Relaxed point defects in Si2NaN3 (Cmc21)

Each is one defect in a periodic cell, named by the atoms that it adds and removes. Nearby atoms may have rearranged, and its site needn't be the most stable one. Unless it was free, the lattice is the bulk crystal's, which may come from another functional.

One interstitial He atom (HeN36Na12Si24), relaxed in r2SCAN with the lattice free:
73
Lattice="-9.4676 -0.0032 -0.0116 -0.012 -0.0103 -9.7589 -14.1981 -8.2453 4.8533" pbc="T T T"
N -7.382 -0.731 -8.114
N -2.112 -0.725 -8.102
Na -9.482 -1.862 -7.496
N -4.744 -1.543 -7.546
Si -12.597 -1.939 -7.355
Si -6.357 -1.94 -7.36
N -16.863 -4.839 -5.683
N -11.552 -4.838 -5.664
N -12.13 -2.09 -5.66
N -6.826 -2.078 -5.668
N -18.942 -6.77 -5.135
Na -14.211 -6.432 -5.084
N -14.213 -4.01 -5.132
Na -9.471 -3.67 -5.063
N -9.472 -1.263 -5.12
Na -4.742 -0.935 -5.046
Si -17.325 -6.37 -4.934
Si -11.09 -6.368 -4.916
Si -12.59 -3.624 -4.919
Si -6.368 -3.61 -4.932
Si -7.858 -0.856 -4.92
Si -1.624 -0.872 -4.909
N -16.853 -6.21 -3.243
N -11.552 -6.21 -3.217
N -12.137 -3.474 -3.216
N -6.831 -3.448 -3.238
N -7.391 -0.703 -3.226
N -2.081 -0.712 -3.214
N -14.215 -7.132 -2.789
Na -14.303 -4.564 -2.728
N -9.461 -4.278 -2.709
N -4.738 -1.538 -2.682
Na -18.936 -7.381 -2.63
Na -9.467 -1.872 -2.615
Si -22.06 -7.459 -2.525
Si -15.823 -7.448 -2.515
Si -17.319 -4.679 -2.499
Si -11.069 -4.671 -2.472
Si -12.589 -1.932 -2.479
Si -6.359 -1.922 -2.483
He -13.283 -5.544 -1.534
N -21.608 -7.561 -0.813
N -16.273 -7.586 -0.81
N -16.842 -4.837 -0.805
N -12.123 -2.072 -0.789
N -6.817 -2.085 -0.791
N -11.451 -4.781 -0.747
N -18.927 -6.783 -0.264
N -14.184 -3.977 -0.223
Na -9.428 -3.654 -0.165
N -9.467 -1.266 -0.25
Na -4.736 -0.93 -0.158
Na -14.265 -6.458 -0.111
Si -17.314 -6.372 -0.063
Si -11.069 -6.353 -0.045
Si -12.558 -3.598 -0.029
Si -6.339 -3.611 -0.039
Si -7.851 -0.868 -0.043
Si -1.616 -0.862 -0.03
N -16.849 -6.211 1.633
N -11.537 -6.204 1.651
N -12.116 -3.456 1.667
N -6.809 -3.46 1.653
N -14.198 -7.026 2.197
N -9.46 -4.275 2.195
Na -18.929 -7.373 2.253
Na -14.193 -4.607 2.261
Si -22.044 -7.42 2.382
Si -15.817 -7.426 2.389
Si -17.313 -4.678 2.382
Si -11.076 -4.672 2.399
N -21.582 -7.577 4.076
N -16.278 -7.575 4.079
